Relaxed structures from a DFT study of 1,3-dimethylimidazol-2-ylidene adsorbed on diamond(100)-(2×1), with one H on each dimer atom

They can include metastable forms and reference structures, such as a clean host or a free molecule. Learned potentials proposed many of the starting structures, and made any amorphous part.

A slab (C133H40N2), relaxed in r2SCAN+rVV10 with the first 64 atoms held:
175
Lattice="10.0616 0 0 0 10.0616 0 0 0 29" pbc="T T F"
H 0 0.053 5.001
H 2.515 0.054 5
H 5.031 0.055 5
H 7.546 0.054 5
H 0 2.539 5.028
H 2.516 2.54 5.028
H 5.031 2.541 5.029
H 7.546 2.54 5.028
H 0 5.085 5
H 2.516 5.085 5
H 5.031 5.085 5.001
H 7.546 5.085 5
H 0 7.57 5.028
H 2.517 7.57 5.029
H 5.031 7.57 5.028
H 7.545 7.57 5.029
C 0 0.473 6.012
C 2.515 0.473 6.011
C 5.031 0.474 6.012
C 7.546 0.473 6.011
C 0 2.096 6.029
C 2.515 2.097 6.029
C 5.031 2.097 6.03
C 7.546 2.097 6.029
C 0 5.504 6.012
C 2.515 5.504 6.012
C 5.031 5.504 6.012
C 7.546 5.504 6.012
C 0 7.127 6.03
C 2.516 7.127 6.03
C 5.031 7.127 6.029
C 7.546 7.127 6.03
C 1.258 0.11 6.818
C 3.773 0.11 6.818
C 6.288 0.11 6.818
C 8.804 0.11 6.818
C 1.258 2.446 6.843
C 3.773 2.446 6.844
C 6.289 2.446 6.844
C 8.804 2.446 6.843
C 1.258 5.141 6.818
C 3.773 5.141 6.819
C 6.288 5.141 6.819
C 8.804 5.141 6.818
C 1.258 7.477 6.843
C 3.774 7.477 6.843
C 6.288 7.477 6.843
C 8.804 7.477 6.843
C 1.258 3.808 7.638
C 3.773 3.808 7.638
C 6.289 3.808 7.638
C 8.804 3.808 7.638
C 1.258 8.839 7.638
C 3.773 8.839 7.638
C 6.288 8.839 7.638
C 8.804 8.839 7.638
C 1.258 1.258 7.823
C 3.773 1.258 7.823
C 6.288 1.258 7.823
C 8.804 1.258 7.823
C 1.258 6.289 7.823
C 3.773 6.289 7.824
C 6.288 6.289 7.824
C 8.804 6.289 7.823
C 0 3.808 8.563
C 2.515 3.809 8.564
C 5.031 3.808 8.563
C 7.546 3.809 8.563
C 0 8.839 8.563
C 2.515 8.839 8.563
C 5.03 8.839 8.563
C 7.546 8.839 8.563
C 0 1.261 8.675
C 2.515 1.261 8.675
C 5.031 1.261 8.675
C 7.546 1.261 8.675
C 0 6.292 8.675
C 2.515 6.292 8.675
C 5.03 6.292 8.675
C 7.546 6.292 8.675
C 0 2.556 9.456
C 2.516 2.555 9.457
C 5.031 2.556 9.457
C 7.546 2.556 9.456
C 0 7.587 9.457
C 2.516 7.587 9.457
C 5.03 7.587 9.457
C 7.546 7.587 9.456
C 0 0.008 9.568
C 2.516 0.008 9.569
C 5.031 0.008 9.569
C 7.546 0.008 9.568
C 0 5.039 9.569
C 2.515 5.039 9.569
C 5.031 5.039 9.569
C 7.546 5.039 9.569
C 1.258 2.558 10.308
C 3.773 2.558 10.308
C 6.289 2.558 10.308
C 8.804 2.558 10.307
C 1.258 7.589 10.308
C 3.773 7.59 10.309
C 6.288 7.59 10.307
C 8.804 7.59 10.308
C 1.258 0.009 10.494
C 3.773 0.009 10.495
C 6.288 0.008 10.493
C 8.804 0.009 10.493
C 1.258 5.04 10.495
C 3.773 5.04 10.495
C 6.289 5.04 10.495
C 8.804 5.04 10.494
C 1.258 1.371 11.289
C 3.774 1.37 11.289
C 6.289 1.37 11.288
C 8.804 1.37 11.287
C 1.258 3.706 11.314
C 3.773 3.706 11.313
C 6.289 3.706 11.314
C 8.804 3.706 11.313
C 1.258 6.402 11.29
C 3.774 6.402 11.29
C 6.288 6.402 11.289
C 8.803 6.402 11.289
C 1.258 8.738 11.313
C 3.774 8.738 11.315
C 6.288 8.737 11.311
C 8.803 8.738 11.312
C 0 1.719 12.102
C 2.516 1.72 12.103
C 5.031 1.719 12.104
C 7.546 1.718 12.102
C 0 3.342 12.119
C 2.516 3.343 12.12
C 5.03 3.343 12.119
C 7.547 3.341 12.118
C 0 6.753 12.102
C 2.516 6.753 12.103
C 5.032 6.754 12.103
C 7.545 6.754 12.101
C 0 8.377 12.118
C 2.516 8.376 12.12
C 5.032 8.377 12.123
C 7.545 8.377 12.119
H 2.517 1.278 13.105
H 5.035 1.27 13.102
H 7.546 1.27 13.1
H 10.057 1.278 13.103
H 2.516 3.764 13.131
H 5.026 3.768 13.128
H 7.552 3.766 13.129
H 10.06 3.762 13.131
H 0.002 6.307 13.103
H 2.516 6.312 13.106
H 5.032 6.314 13.107
H 7.543 6.308 13.102
H 0 8.805 13.127
H 2.517 8.795 13.132
H 5.041 8.796 13.134
H 7.533 8.804 13.125
H 6.297 2.935 14.938
H 8.923 7.613 14.859
H 7.264 7.43 15.472
H 5.148 1.761 15.615
C 9.065 0.183 15.728
N 7.116 1.173 15.719
C 6.122 2.224 15.747
C 8.23 7.894 15.654
N 8.032 9.327 15.669
C 6.797 9.909 15.658
H 0.043 9.961 15.74
C 8.478 1.404 15.759
H 8.908 2.392 15.79
H 8.624 7.55 16.613
H 6.148 2.752 16.703

A slab (C133H40N2), relaxed in r2SCAN+rVV10 with the first 64 atoms held:
175
Lattice="10.0616 0 0 0 10.0616 0 0 0 29" pbc="T T F"
H 0 0.053 5.001
H 2.515 0.054 5
H 5.031 0.055 5
H 7.546 0.054 5
H 0 2.539 5.028
H 2.516 2.54 5.028
H 5.031 2.541 5.029
H 7.546 2.54 5.028
H 0 5.085 5
H 2.516 5.085 5
H 5.031 5.085 5.001
H 7.546 5.085 5
H 0 7.57 5.028
H 2.517 7.57 5.029
H 5.031 7.57 5.028
H 7.545 7.57 5.029
C 0 0.473 6.012
C 2.515 0.473 6.011
C 5.031 0.474 6.012
C 7.546 0.473 6.011
C 0 2.096 6.029
C 2.515 2.097 6.029
C 5.031 2.097 6.03
C 7.546 2.097 6.029
C 0 5.504 6.012
C 2.515 5.504 6.012
C 5.031 5.504 6.012
C 7.546 5.504 6.012
C 0 7.127 6.03
C 2.516 7.127 6.03
C 5.031 7.127 6.029
C 7.546 7.127 6.03
C 1.258 0.11 6.818
C 3.773 0.11 6.818
C 6.288 0.11 6.818
C 8.804 0.11 6.818
C 1.258 2.446 6.843
C 3.773 2.446 6.844
C 6.289 2.446 6.844
C 8.804 2.446 6.843
C 1.258 5.141 6.818
C 3.773 5.141 6.819
C 6.288 5.141 6.819
C 8.804 5.141 6.818
C 1.258 7.477 6.843
C 3.774 7.477 6.843
C 6.288 7.477 6.843
C 8.804 7.477 6.843
C 1.258 3.808 7.638
C 3.773 3.808 7.638
C 6.289 3.808 7.638
C 8.804 3.808 7.638
C 1.258 8.839 7.638
C 3.773 8.839 7.638
C 6.288 8.839 7.638
C 8.804 8.839 7.638
C 1.258 1.258 7.823
C 3.773 1.258 7.823
C 6.288 1.258 7.823
C 8.804 1.258 7.823
C 1.258 6.289 7.823
C 3.773 6.289 7.824
C 6.288 6.289 7.824
C 8.804 6.289 7.823
C 0 3.809 8.563
C 2.515 3.809 8.563
C 5.031 3.808 8.563
C 7.546 3.809 8.563
C 0 8.839 8.563
C 2.516 8.839 8.563
C 5.031 8.839 8.564
C 7.546 8.839 8.563
C 0 1.261 8.674
C 2.516 1.261 8.675
C 5.03 1.261 8.675
C 7.546 1.261 8.675
C 0 6.292 8.675
C 2.515 6.292 8.675
C 5.03 6.292 8.676
C 7.546 6.292 8.675
C 0 2.556 9.456
C 2.515 2.556 9.457
C 5.031 2.555 9.457
C 7.546 2.556 9.456
C 0 7.586 9.456
C 2.515 7.587 9.457
C 5.031 7.587 9.457
C 7.546 7.587 9.456
C 0 0.009 9.568
C 2.515 0.008 9.568
C 5.031 0.008 9.569
C 7.546 0.008 9.568
C 0 5.039 9.569
C 2.515 5.039 9.569
C 5.031 5.039 9.569
C 7.546 5.039 9.569
C 1.258 2.558 10.308
C 3.773 2.558 10.309
C 6.288 2.558 10.308
C 8.804 2.558 10.308
C 1.258 7.589 10.307
C 3.773 7.589 10.309
C 6.289 7.59 10.309
C 8.803 7.59 10.307
C 1.258 0.009 10.493
C 3.773 0.009 10.494
C 6.289 0.009 10.494
C 8.803 0.009 10.493
C 1.258 5.04 10.494
C 3.773 5.04 10.495
C 6.288 5.04 10.494
C 8.804 5.04 10.494
C 1.257 1.371 11.288
C 3.773 1.371 11.29
C 6.289 1.371 11.289
C 8.804 1.371 11.288
C 1.258 3.706 11.313
C 3.773 3.707 11.314
C 6.288 3.706 11.312
C 8.804 3.707 11.313
C 1.257 6.402 11.289
C 3.773 6.402 11.29
C 6.289 6.402 11.29
C 8.803 6.403 11.288
C 1.257 8.738 11.311
C 3.773 8.739 11.314
C 6.289 8.738 11.314
C 8.803 8.738 11.311
C -0.001 1.718 12.102
C 2.515 1.72 12.103
C 5.031 1.72 12.103
C 7.547 1.719 12.104
C 0 3.342 12.118
C 2.515 3.343 12.119
C 5.031 3.343 12.119
C 7.545 3.343 12.117
C -0.001 6.755 12.1
C 2.515 6.753 12.103
C 5.031 6.753 12.103
C 7.547 6.755 12.103
C 2.514 8.377 12.119
C 5.031 8.376 12.121
C 7.547 8.378 12.123
C 10.06 8.378 12.116
H 2.51 1.279 13.105
H 5.033 1.278 13.105
H 7.551 1.27 13.103
H 10.06 1.273 13.102
H 0.005 3.766 13.129
H 2.514 3.763 13.131
H 5.032 3.764 13.131
H 7.539 3.77 13.125
H 2.515 6.31 13.105
H 5.032 6.312 13.106
H 7.547 6.312 13.106
H 10.059 6.309 13.101
H 2.513 8.801 13.129
H 5.034 8.796 13.132
H 7.553 8.8 13.133
H 10.053 8.811 13.12
H 8.738 3.221 14.994
H 0.892 7.655 15.004
H 9.204 7.609 15.318
H 7.437 2.12 15.498
C 8.907 0.059 15.62
N 9.334 1.351 15.72
C 8.433 2.483 15.738
C 0.098 7.99 15.673
N 0.024 9.435 15.679
C 1.127 0.198 15.804
C 0.646 1.464 15.83
H 1.156 2.41 15.899
H 2.137 9.888 15.857
H 8.421 2.951 16.724
H 0.289 7.609 16.679

A slab (C133H40N2), relaxed in r2SCAN+rVV10 with the first 64 atoms held:
175
Lattice="10.0616 0 0 0 10.0616 0 0 0 29" pbc="T T F"
H 0 0.053 5.001
H 2.515 0.054 5
H 5.031 0.055 5
H 7.546 0.054 5
H 0 2.539 5.028
H 2.516 2.54 5.028
H 5.031 2.541 5.029
H 7.546 2.54 5.028
H 0 5.085 5
H 2.516 5.085 5
H 5.031 5.085 5.001
H 7.546 5.085 5
H 0 7.57 5.028
H 2.517 7.57 5.029
H 5.031 7.57 5.028
H 7.545 7.57 5.029
C 0 0.473 6.012
C 2.515 0.473 6.011
C 5.031 0.474 6.012
C 7.546 0.473 6.011
C 0 2.096 6.029
C 2.515 2.097 6.029
C 5.031 2.097 6.03
C 7.546 2.097 6.029
C 0 5.504 6.012
C 2.515 5.504 6.012
C 5.031 5.504 6.012
C 7.546 5.504 6.012
C 0 7.127 6.03
C 2.516 7.127 6.03
C 5.031 7.127 6.029
C 7.546 7.127 6.03
C 1.258 0.11 6.818
C 3.773 0.11 6.818
C 6.288 0.11 6.818
C 8.804 0.11 6.818
C 1.258 2.446 6.843
C 3.773 2.446 6.844
C 6.289 2.446 6.844
C 8.804 2.446 6.843
C 1.258 5.141 6.818
C 3.773 5.141 6.819
C 6.288 5.141 6.819
C 8.804 5.141 6.818
C 1.258 7.477 6.843
C 3.774 7.477 6.843
C 6.288 7.477 6.843
C 8.804 7.477 6.843
C 1.258 3.808 7.638
C 3.773 3.808 7.638
C 6.289 3.808 7.638
C 8.804 3.808 7.638
C 1.258 8.839 7.638
C 3.773 8.839 7.638
C 6.288 8.839 7.638
C 8.804 8.839 7.638
C 1.258 1.258 7.823
C 3.773 1.258 7.823
C 6.288 1.258 7.823
C 8.804 1.258 7.823
C 1.258 6.289 7.823
C 3.773 6.289 7.824
C 6.288 6.289 7.824
C 8.804 6.289 7.823
C 0 3.809 8.563
C 2.515 3.809 8.563
C 5.031 3.809 8.563
C 7.546 3.809 8.563
C 0 8.839 8.563
C 2.515 8.839 8.563
C 5.031 8.839 8.563
C 7.546 8.839 8.563
C 0 1.261 8.675
C 2.515 1.261 8.675
C 5.031 1.261 8.675
C 7.546 1.261 8.675
C 0 6.292 8.675
C 2.515 6.292 8.675
C 5.031 6.292 8.676
C 7.546 6.292 8.675
C 0 2.556 9.456
C 2.515 2.556 9.457
C 5.031 2.556 9.457
C 7.546 2.556 9.457
C 0 7.586 9.457
C 2.515 7.586 9.457
C 5.031 7.586 9.457
C 7.546 7.586 9.457
C 0 0.008 9.568
C 2.515 0.008 9.568
C 5.031 0.008 9.569
C 7.546 0.008 9.569
C 0 5.039 9.569
C 2.515 5.039 9.569
C 5.031 5.039 9.569
C 7.546 5.039 9.569
C 1.258 2.559 10.308
C 3.773 2.559 10.308
C 6.289 2.559 10.309
C 8.804 2.559 10.308
C 1.258 7.588 10.308
C 3.773 7.588 10.308
C 6.289 7.589 10.309
C 8.804 7.588 10.308
C 1.258 0.009 10.494
C 3.773 0.009 10.493
C 6.289 0.009 10.495
C 8.804 0.009 10.494
C 1.258 5.04 10.495
C 3.773 5.04 10.494
C 6.289 5.04 10.495
C 8.804 5.04 10.495
C 1.257 1.371 11.288
C 3.774 1.371 11.288
C 6.289 1.371 11.29
C 8.804 1.371 11.288
C 1.257 3.706 11.313
C 3.773 3.707 11.313
C 6.289 3.707 11.314
C 8.804 3.706 11.313
C 1.257 6.402 11.29
C 3.773 6.402 11.289
C 6.289 6.401 11.29
C 8.804 6.402 11.289
C 1.257 8.738 11.313
C 3.774 8.738 11.312
C 6.289 8.738 11.314
C 8.804 8.737 11.312
C -0.001 1.722 12.101
C 2.516 1.722 12.1
C 5.031 1.722 12.102
C 7.547 1.722 12.103
C -0.001 3.346 12.122
C 2.515 3.345 12.12
C 5.03 3.345 12.12
C 7.547 3.345 12.121
C 0 6.75 12.105
C 2.515 6.751 12.103
C 5.03 6.751 12.103
C 7.547 6.751 12.104
C -0.001 8.374 12.119
C 2.516 8.375 12.117
C 5.031 8.374 12.12
C 7.547 8.374 12.12
H 2.521 1.272 13.099
H 5.03 1.279 13.105
H 7.548 1.28 13.105
H 10.057 1.274 13.1
H 2.515 3.769 13.13
H 5.029 3.766 13.131
H 7.553 3.765 13.132
H 10.057 3.772 13.13
H 2.515 6.304 13.103
H 5.029 6.308 13.105
H 7.552 6.309 13.106
H 10.058 6.3 13.103
H 2.522 8.804 13.126
H 5.03 8.795 13.131
H 7.548 8.795 13.131
H 10.057 8.8 13.127
H 1.434 1.954 14.943
H 1.463 7.93 14.892
H 9.9 2.523 15.48
H 9.932 7.392 15.468
C 0.507 4.954 15.626
C 0.901 2.517 15.711
N 1.354 3.89 15.731
N 1.37 6.006 15.712
C 0.937 7.386 15.678
C 2.678 4.262 15.873
C 2.689 5.617 15.86
H 3.505 6.315 15.936
H 3.484 3.552 15.961
H 1.123 7.871 16.638
H 1.061 2.043 16.682

A slab (C133H40N2), relaxed in r2SCAN+rVV10 with the first 64 atoms held:
175
Lattice="10.0616 0 0 0 10.0616 0 0 0 29" pbc="T T F"
H 0 0.053 5.001
H 2.515 0.054 5
H 5.031 0.055 5
H 7.546 0.054 5
H 0 2.539 5.028
H 2.516 2.54 5.028
H 5.031 2.541 5.029
H 7.546 2.54 5.028
H 0 5.085 5
H 2.516 5.085 5
H 5.031 5.085 5.001
H 7.546 5.085 5
H 0 7.57 5.028
H 2.517 7.57 5.029
H 5.031 7.57 5.028
H 7.545 7.57 5.029
C 0 0.473 6.012
C 2.515 0.473 6.011
C 5.031 0.474 6.012
C 7.546 0.473 6.011
C 0 2.096 6.029
C 2.515 2.097 6.029
C 5.031 2.097 6.03
C 7.546 2.097 6.029
C 0 5.504 6.012
C 2.515 5.504 6.012
C 5.031 5.504 6.012
C 7.546 5.504 6.012
C 0 7.127 6.03
C 2.516 7.127 6.03
C 5.031 7.127 6.029
C 7.546 7.127 6.03
C 1.258 0.11 6.818
C 3.773 0.11 6.818
C 6.288 0.11 6.818
C 8.804 0.11 6.818
C 1.258 2.446 6.843
C 3.773 2.446 6.844
C 6.289 2.446 6.844
C 8.804 2.446 6.843
C 1.258 5.141 6.818
C 3.773 5.141 6.819
C 6.288 5.141 6.819
C 8.804 5.141 6.818
C 1.258 7.477 6.843
C 3.774 7.477 6.843
C 6.288 7.477 6.843
C 8.804 7.477 6.843
C 1.258 3.808 7.638
C 3.773 3.808 7.638
C 6.289 3.808 7.638
C 8.804 3.808 7.638
C 1.258 8.839 7.638
C 3.773 8.839 7.638
C 6.288 8.839 7.638
C 8.804 8.839 7.638
C 1.258 1.258 7.823
C 3.773 1.258 7.823
C 6.288 1.258 7.823
C 8.804 1.258 7.823
C 1.258 6.289 7.823
C 3.773 6.289 7.824
C 6.288 6.289 7.824
C 8.804 6.289 7.823
C 0 3.808 8.563
C 2.515 3.808 8.563
C 5.031 3.808 8.563
C 7.546 3.808 8.563
C 0 8.839 8.563
C 2.515 8.839 8.563
C 5.03 8.84 8.563
C 7.546 8.839 8.563
C 0 1.261 8.675
C 2.516 1.261 8.675
C 5.03 1.261 8.675
C 7.546 1.261 8.675
C 0 6.292 8.675
C 2.515 6.292 8.675
C 5.03 6.292 8.675
C 7.546 6.292 8.675
C 0 2.555 9.457
C 2.516 2.555 9.457
C 5.031 2.555 9.457
C 7.546 2.555 9.457
C 0 7.587 9.456
C 2.515 7.587 9.457
C 5.031 7.587 9.456
C 7.546 7.587 9.456
C 0 0.008 9.569
C 2.516 0.008 9.569
C 5.031 0.008 9.569
C 7.546 0.008 9.569
C 0 5.039 9.568
C 2.516 5.039 9.568
C 5.031 5.039 9.568
C 7.546 5.039 9.568
C 1.258 2.558 10.308
C 3.773 2.558 10.309
C 6.288 2.559 10.308
C 8.804 2.558 10.308
C 1.258 7.589 10.308
C 3.773 7.589 10.308
C 6.289 7.589 10.307
C 8.804 7.589 10.308
C 1.258 0.009 10.494
C 3.773 0.009 10.495
C 6.288 0.009 10.495
C 8.804 0.009 10.494
C 1.258 5.039 10.493
C 3.773 5.039 10.494
C 6.289 5.039 10.493
C 8.804 5.039 10.494
C 1.258 1.371 11.289
C 3.774 1.371 11.29
C 6.288 1.372 11.29
C 8.803 1.371 11.29
C 1.258 3.707 11.312
C 3.774 3.707 11.314
C 6.288 3.707 11.312
C 8.803 3.707 11.313
C 1.258 6.401 11.288
C 3.774 6.401 11.287
C 6.289 6.402 11.285
C 8.803 6.401 11.288
C 1.258 8.738 11.313
C 3.774 8.737 11.314
C 6.289 8.737 11.313
C 8.803 8.737 11.313
C 0 1.722 12.102
C 2.516 1.722 12.103
C 5.031 1.723 12.104
C 7.546 1.723 12.103
C 0 3.344 12.117
C 2.516 3.345 12.119
C 5.032 3.346 12.123
C 7.545 3.346 12.12
C 5.032 6.748 12.1
C -0.001 6.752 12.1
C 2.515 6.75 12.101
C 7.545 6.751 12.102
C -0.001 8.375 12.119
C 2.516 8.373 12.119
C 5.032 8.371 12.12
C 7.546 8.373 12.119
H 0 1.281 13.105
H 2.516 1.282 13.106
H 5.032 1.284 13.107
H 7.545 1.282 13.106
H 0.003 3.761 13.129
H 2.517 3.764 13.132
H 5.041 3.764 13.135
H 7.533 3.768 13.13
H -0.001 6.311 13.104
H 2.513 6.304 13.101
H 5.044 6.294 13.094
H 7.539 6.309 13.103
H 2.514 8.796 13.131
H 5.035 8.794 13.131
H 7.545 8.789 13.132
H 10.06 8.794 13.131
H 3.918 7.359 14.911
H 9.421 4.946 14.954
H 3.795 5.655 15.408
H 8.275 3.706 15.512
C 6.288 5.274 15.613
C 8.688 4.689 15.722
N 7.598 5.639 15.716
N 5.657 6.482 15.682
C 4.217 6.625 15.661
C 7.773 7.006 15.84
C 6.531 7.545 15.819
H 8.742 7.471 15.917
H 6.207 8.57 15.881
H 3.847 6.938 16.639
H 9.183 4.675 16.695
